Relaxed structures from a DFT study of the aqueous cleavage of the Si-O bond of Si(OH)3-OB(OH)2 (a cluster model of borosilicate glass) by F⁻; 3 further explicit waters

They can include metastable forms and fragments. Learned potentials proposed many of the starting structures.

The reactants' complex (1 B, 1 F, 11 H, 9 O and 1 Si atoms, charge -1, singlet), relaxed in B3LYP-D4 in a continuum of water:
23
pbc="F F F"
O 0.244 -2.494 -1.238
B 0.508 -1.138 -1.177
O 0.563 -0.395 -2.31
O 0.74 -0.596 0.062
Si 0.038 -0.155 1.471
O -1.468 0.396 1.156
O -0.074 -1.404 2.511
O 0.999 0.951 2.182
F 0.746 2.092 -1.826
O -1.629 2.221 -0.807
O -0.76 -3.634 1.118
O 1.923 2.719 0.391
H 0.085 -2.819 -2.137
H 0.68 0.591 -2.127
H -1.566 1.074 0.43
H -0.37 -2.26 2.107
H 1.354 1.657 1.574
H -0.731 2.198 -1.248
H -2.258 1.952 -1.492
H -1.719 -3.747 1.034
H -0.459 -3.343 0.229
H 1.481 2.497 -0.48
H 1.67 3.635 0.578

The products' complex (1 B, 1 F, 11 H, 9 O and 1 Si atoms, charge -1, singlet), relaxed in B3LYP-D4 in a continuum of water:
23
pbc="F F F"
O -0.357 3.228 -2.198
B 0.165 2.225 -1.401
O 1.295 1.622 -1.882
O -0.461 1.918 -0.224
Si -0.71 -1.277 1.53
O 0.277 -0.082 1.204
O -0.106 -2.786 1.317
O -2.157 -1.221 0.753
F -1.087 -1.281 3.122
O 1.787 -3.015 -0.638
O -3.098 1.255 0.079
O 2.327 -0.352 -0.323
H -1.16 3.617 -1.821
H 1.684 0.916 -1.308
H -0.12 1.123 0.32
H 0.569 -2.914 0.603
H -2.539 -0.332 0.548
H 2.528 -3.574 -0.359
H 2.127 -2.087 -0.584
H -2.202 1.645 -0.064
H -3.473 1.748 0.824
H 3.139 -0.105 0.145
H 1.572 -0.27 0.356

An intermediate (1 B, 1 F, 11 H, 9 O and 1 Si atoms, charge -1, singlet), relaxed in B3LYP-D4 in a continuum of water:
23
pbc="F F F"
O -0.541 -2.182 -2.141
B 0.257 -1.526 -1.22
O 1.454 -2.133 -0.907
O -0.087 -0.342 -0.658
Si -1.547 0.556 -0.454
O -1.886 -0.27 0.979
O -2.177 -0.025 -1.91
O -0.639 1.979 -0.399
F -3.003 1.513 -0.231
O 1.949 2.015 0.441
O 0.201 -1.168 2.601
O 2.534 -0.565 1.087
H -1.327 -1.622 -2.309
H 1.935 -1.619 -0.217
H -2.686 0.039 1.428
H -3.078 0.271 -2.101
H -1.167 2.773 -0.231
H 1.013 2.009 0.111
H 2.474 2.351 -0.3
H -0.521 -0.848 2.016
H 1.025 -0.977 2.108
H 2.391 0.388 0.844
H 3.425 -0.616 1.463
